Relaxed structures: Zn0.4375Cd0.5625S0.0625Se0.9375/CdS on InP(001)

Each layer is strained to the substrate's lattice, and an alloy is one quasirandom cell.

A superlattice of the two layers (Cd36S26Se22Zn12), relaxed in r2SCAN:
96
Lattice="8.3226 0 0 0 8.3226 0 0 0 35.1769" pbc="T T T"
Zn 0.023 0.023 0.731
Cd 0.02 4.151 0.713
Zn 4.134 0.016 0.774
Cd 4.125 4.168 0.815
Se 6.258 0.079 2.08
Se 2.058 8.313 2.17
Se 6.276 4.079 2.317
Se 2.027 4.193 2.402
Zn 2.051 2.026 3.591
Zn 6.275 2.005 3.6
Zn 1.995 6.324 3.679
Cd 6.334 6.321 3.71
Se 4.159 2.051 4.881
Se 0.01 1.955 4.997
Se 4.038 6.243 5.027
S 0.145 6.363 5.136
Cd 4.113 4.096 6.548
Cd 0.058 4.167 6.489
Zn 0.066 8.296 6.476
Cd 4.128 0.037 6.567
Se 6.387 8.311 7.906
Se 1.961 0.101 8.051
Se 6.261 4.166 8.07
Se 2.066 4.035 8.218
Zn 2.049 2.002 9.603
Cd 6.267 2.015 9.597
Cd 2.06 6.289 9.605
Cd 6.265 6.304 9.609
Se 4.043 1.942 11.055
Se 0.115 1.956 11.105
Se 0.002 6.349 11.246
Se 4.161 6.361 11.196
Zn 0.038 0.037 12.64
Zn 4.114 0.03 12.623
Cd 0.046 4.106 12.62
Cd 4.098 4.113 12.581
Se 6.236 0.127 13.93
Se 2.075 0.003 14.074
Se 6.226 4.06 14.123
Se 2.08 4.178 14.272
Zn 2.08 2.043 15.503
Zn 6.231 2.042 15.475
Cd 6.3 6.311 15.496
Zn 2.015 6.305 15.551
Se 4.165 2.047 16.837
Se 8.309 2.046 16.827
S 0.107 6.272 16.909
Se 4.061 6.273 16.913
Cd 0.022 4.188 18.394
Cd 4.148 0.019 18.524
Cd 4.148 4.141 18.454
Cd 0.022 8.293 18.457
S 2.066 4.154 19.926
S 6.263 4.17 19.886
S 6.265 8.316 19.931
S 2.065 0.008 19.973
Cd 2.069 2.095 21.422
Cd 6.258 2.095 21.375
Cd 2.08 6.228 21.405
Cd 6.247 6.229 21.393
S 4.176 2.083 22.853
S 8.311 2.084 22.881
S 4.167 6.241 22.863
S 8.32 6.242 22.873
Cd 4.164 0.004 24.331
Cd 4.165 4.159 24.329
Cd 8.32 4.166 24.342
Cd 8.32 8.322 24.343
S 2.084 0.004 25.81
S 6.239 0.003 25.815
S 2.084 4.161 25.797
S 6.239 4.161 25.801
Cd 2.078 2.09 27.278
Cd 6.243 2.09 27.278
Cd 2.079 6.236 27.272
Cd 6.243 6.236 27.272
S 4.161 2.108 28.745
S 4.162 6.22 28.737
S 8.32 6.222 28.744
S 8.321 2.107 28.752
Cd 4.165 -0.001 30.163
Cd 8.313 0.001 30.179
Cd 4.166 4.168 30.249
Cd 8.315 4.167 30.258
S 6.231 0.004 31.637
S 2.085 8.316 31.615
S 2.084 4.178 31.73
S 6.236 4.169 31.75
Cd 2.097 2.038 33.113
Cd 6.219 2.038 33.163
Cd 2.089 6.298 33.156
Cd 6.227 6.297 33.168
S 0.018 1.961 34.576
S 4.136 1.978 34.639
S 0.001 6.373 34.615
S 4.153 6.365 34.655
